Relaxed crystal structures

MgZn3S4 (I4/mmm), relaxed in r2SCAN:
{"group": "I4/mmm", "cell": {"a": 5.108, "c": 10.167}, "sites": [["Mg", "2a", 0, 0, 0], ["Zn", "2b", 0, 0, 0.5], ["Zn", "4d", 0, 0.5, 0.25], ["S", "4c", 0, 0.5, 0], ["S", "4e", 0, 0, 0.2556]]}

MgZn3S4 (Pmc21), relaxed in r2SCAN:
{"group": "Pmc2_1", "cell": {"a": 3.74, "b": 13.432, "c": 6.734}, "sites": [["Mg", "2a", 0, 0.2099, 0.267], ["Zn", "2b", 0.5, 0.3151, 0.7184], ["Zn", "2a", 0, 0.43, 1.0169], ["Zn", "2b", 0.5, -0.018, 0.079], ["S", "2b", 0.5, 0.3229, 0.072], ["S", "2a", 0, 0.0724, 1.0337], ["S", "2a", 0, 0.4187, 0.6662], ["S", "2b", 0.5, 0.1833, 0.5075]]}

MgZnS2 (Pnma), relaxed in r2SCAN:
{"group": "Pnma", "cell": {"a": 6.285, "b": 3.811, "c": 12.326}, "sites": [["Mg", "4c", 0.2383, 0.25, 0.0103], ["Zn", "4c", 0.0551, 0.25, 0.7015], ["S", "4c", 0.0878, 0.25, 0.3864], ["S", "4c", 0.4102, 0.25, 0.6264]]}

MgZn3S4 (R3m), relaxed in r2SCAN:
{"group": "R3m", "cell": {"a": 3.806, "c": 37.411}, "sites": [["Mg", "3a", 0, 0, 0.3671], ["Zn", "3a", 0, 0, 0.1126], ["Zn", "3a", 0, 0, 0.529], ["Zn", "3a", 0, 0, 0.9456], ["S", "3a", 0, 0, 0.0071], ["S", "3a", 0, 0, 0.7548], ["S", "3a", 0, 0, 0.174], ["S", "3a", 0, 0, 0.5906]]}

MgZn3S4 (R-3m), relaxed in r2SCAN:
{"group": "R-3m", "cell": {"a": 3.607, "c": 35.292}, "sites": [["Mg", "3a", 0, 0, 0], ["Zn", "3b", 0, 0, 0.5], ["Zn", "6c", 0, 0, 0.2492], ["S", "6c", 0, 0, 0.3767], ["S", "6c", 0, 0, 0.1254]]}

MgZn3S4 (R3c), relaxed in r2SCAN:
{"group": "R3c", "cell": {"a": 7.404, "c": 17.711}, "sites": [["Mg", "6a", 0, 0, 0.001], ["Zn", "18b", 0.4573, 0.0132, 0.0232], ["S", "6a", 0, 0, 0.2493], ["S", "18b", 0.4534, 0.0055, 0.2458]]}

MgZn3S4 (C2), relaxed in r2SCAN:
{"group": "C2", "cell": {"a": 6.468, "b": 3.73, "c": 11.975, "beta": 99.86}, "sites": [["Mg", "2a", 0, 0, 0], ["Zn", "4c", 0.6728, 0.2083, 0.2525], ["Zn", "2b", 0, 0.4623, 0.5], ["S", "4c", 0.3794, -0.0323, 0.1254], ["S", "4c", 0.2104, 0.2107, 0.3764]]}

MgZn3S4 (P-4m2), relaxed in r2SCAN:
{"group": "P-4m2", "cell": {"a": 3.853, "c": 10.945}, "sites": [["Mg", "1a", 0, 0, 0], ["Zn", "1d", 0, 0, 0.5], ["Zn", "2f", 0.5, 0.5, 0.2571], ["S", "2g", 0, 0.5, 0.1351], ["S", "2g", 0, 0.5, 0.6214]]}

ZnS (P6422), relaxed in r2SCAN:
{"group": "P6_422", "cell": {"a": 3.762, "c": 8.69}, "sites": [["Zn", "3c", 0.5, 0, 0], ["S", "3d", 0.5, 0, 0.5]]}

MgZn3S4 (C2), relaxed in r2SCAN:
{"group": "C2", "cell": {"a": 6.473, "b": 3.736, "c": 23.869, "beta": 100.15}, "sites": [["Mg", "4c", 0.3757, 0, 0.0633], ["Zn", "4c", 0.0505, 0.2049, 0.19], ["Zn", "4c", 0.8795, -0.0406, 0.3141], ["Zn", "4c", 0.7098, 0.2088, 0.438], ["S", "2a", 0, 0.0044, 0], ["S", "4c", 0.7554, -0.0356, 0.1263], ["S", "4c", 0.5886, 0.2076, 0.2521], ["S", "4c", 0.1697, 0.209, 0.3761], ["S", "2b", 0, -0.0413, 0.5]]}

MgZn3S4 (C2), relaxed in PBEsol:
{"group": "C2", "cell": {"a": 6.439, "b": 3.717, "c": 23.624, "beta": 100.19}, "sites": [["Mg", "4c", 0.3759, 0, 0.0636], ["Zn", "4c", 0.0504, 0.2069, 0.1906], ["Zn", "4c", 0.8796, -0.0388, 0.3145], ["Zn", "4c", 0.7097, 0.2114, 0.4382], ["S", "2a", 0, 0.006, 0], ["S", "4c", 0.7559, -0.0347, 0.1271], ["S", "4c", 0.5887, 0.2091, 0.2526], ["S", "4c", 0.1696, 0.2114, 0.3764], ["S", "2b", 0, -0.0382, 0.5]]}

MgZn3S4 (R-3), relaxed in r2SCAN:
{"group": "R-3", "cell": {"a": 9.488, "c": 11.599}, "sites": [["Mg", "6c", 0, 0, 0.3458], ["Zn", "18f", 0.4, 0.2907, 0.4457], ["S", "6c", 0, 0, 0.1418], ["S", "18f", 0.2712, 0.0239, 0.3847]]}

MgZn3S4 (C2), relaxed in r2SCAN:
{"group": "C2", "cell": {"a": 6.22, "b": 3.906, "c": 23.675, "beta": 92.14}, "sites": [["Mg", "4c", 0.3429, 0, 0.063], ["Zn", "4c", 0.9582, 0.2121, 0.189], ["Zn", "4c", 0.4737, 0.2102, 0.3146], ["Zn", "4c", 0.2413, 0.4602, 0.4379], ["S", "2a", 0, 0.0047, 0], ["S", "4c", 0.6957, -0.0348, 0.1251], ["S", "4c", 0.2151, -0.0407, 0.2512], ["S", "4c", 0.9823, 0.2103, 0.3749], ["S", "2b", 0, 0.7101, 0.5]]}
